Relaxed surfaces of ZrAs (Cmcm)

Miller indices refer to the conventional cell with roughly a = 3.5 Å, b = 9.9 Å, c = 4.5 Å. A slab's termination, or an adsorbate's site, needn't be the most stable one. Unless it was free, the lattice is the bulk crystal's, which may come from another functional.

A (010) slab (6 As and 6 Zr atoms), relaxed in r2SCAN:
12
Lattice="3.5055 0 0 0 4.5767 0 0 0 27.7109" pbc="T T F"
As 0 1.144 7.436
Zr 1.753 3.432 7.822
Zr 0 1.144 10.215
As 1.753 3.432 10.404
As 1.753 1.144 12.393
Zr 0 3.432 12.583
Zr 1.753 1.144 15.127
As 0 3.432 15.317
As 0 1.144 17.306
Zr 1.753 3.432 17.496
Zr 0 1.144 19.889
As 1.753 3.432 20.275

A (010) slab (6 As and 6 Zr atoms, net moment 2.3 μB), relaxed in r2SCAN:
12
Lattice="3.5055 0 0 0 4.5767 0 0 0 27.1599" pbc="T T F"
As 1.753 3.432 7.418
Zr 0 1.144 7.621
As 1.753 1.144 9.712
Zr 0 3.432 9.784
Zr 1.753 1.144 12.434
As 0 3.432 12.542
As 0 1.144 14.618
Zr 1.753 3.432 14.726
Zr 0 1.144 17.376
As 1.753 3.432 17.448
Zr 0 3.432 19.539
As 1.753 1.144 19.742

A (111) slab (8 As and 8 Zr atoms), relaxed in r2SCAN:
16
Lattice="5.2132 0 0 -1.1786 5.6432 0 0 0 23.8209" pbc="T T F"
As 1.44 0.257 7.374
Zr 1.12 2.981 7.891
As 3.649 3.464 8.211
Zr 3.948 0.607 8.347
Zr -0.103 4.981 10.137
As 0.308 2.112 10.266
Zr 2.93 2.669 10.947
As 2.455 5.474 10.961
Zr -0.074 1.193 12.874
As -0.778 4.032 12.86
As 2.548 1.751 13.555
Zr 1.78 4.526 13.684
Zr 4.121 3.256 15.474
As 4.42 0.399 15.61
Zr 1.736 0.882 15.93
As 1.416 3.606 16.446

A (112) slab (12 As and 12 Zr atoms), relaxed in r2SCAN:
24
Lattice="5.2132 0 0 -2.3572 8.0339 0 0 0 25.8361" pbc="T T F"
As 5.048 0.138 7.889
Zr 0.165 7.351 8.069
As 0.303 4.781 8.247
Zr 2.777 5.6 9.156
Zr 0.999 2.355 9.409
As 3.55 2.998 9.873
As -0.859 7.633 10.471
Zr 4.117 0.326 10.797
Zr -0.104 4.979 11.159
As 2.43 5.739 11.863
As 0.338 2.299 12.116
Zr 2.92 3.048 12.632
Zr -1.243 7.7 13.204
As 3.696 0.415 13.72
As -0.752 5.008 13.973
Zr 1.782 5.768 14.677
Zr -0.082 2.387 15.039
As 2.537 3.114 15.365
As -1.872 7.749 15.963
Zr 3.036 0.359 16.427
Zr -1.1 5.147 16.681
As 1.375 5.966 17.589
Zr 1.512 3.397 17.767
As 4.2 2.575 17.947

A (110) slab (8 As and 8 Zr atoms), relaxed in r2SCAN:
16
Lattice="4.5767 0 0 0 5.2132 0 0 0 27.5272" pbc="T T F"
As 3.432 1.255 7.609
Zr 3.432 3.882 8.523
Zr 1.144 1.122 9.193
As 1.144 3.684 9.971
As 3.432 0.297 10.878
Zr 3.432 2.912 11.758
Zr 1.144 5.146 12.524
As 1.144 2.503 13.393
As 3.432 4.387 14.134
Zr 3.432 1.744 15.003
Zr 1.144 3.979 15.77
As 1.144 1.381 16.65
As 3.432 3.207 17.556
Zr 3.432 0.556 18.334
Zr 1.144 3.009 19.004
As 1.144 0.423 19.918
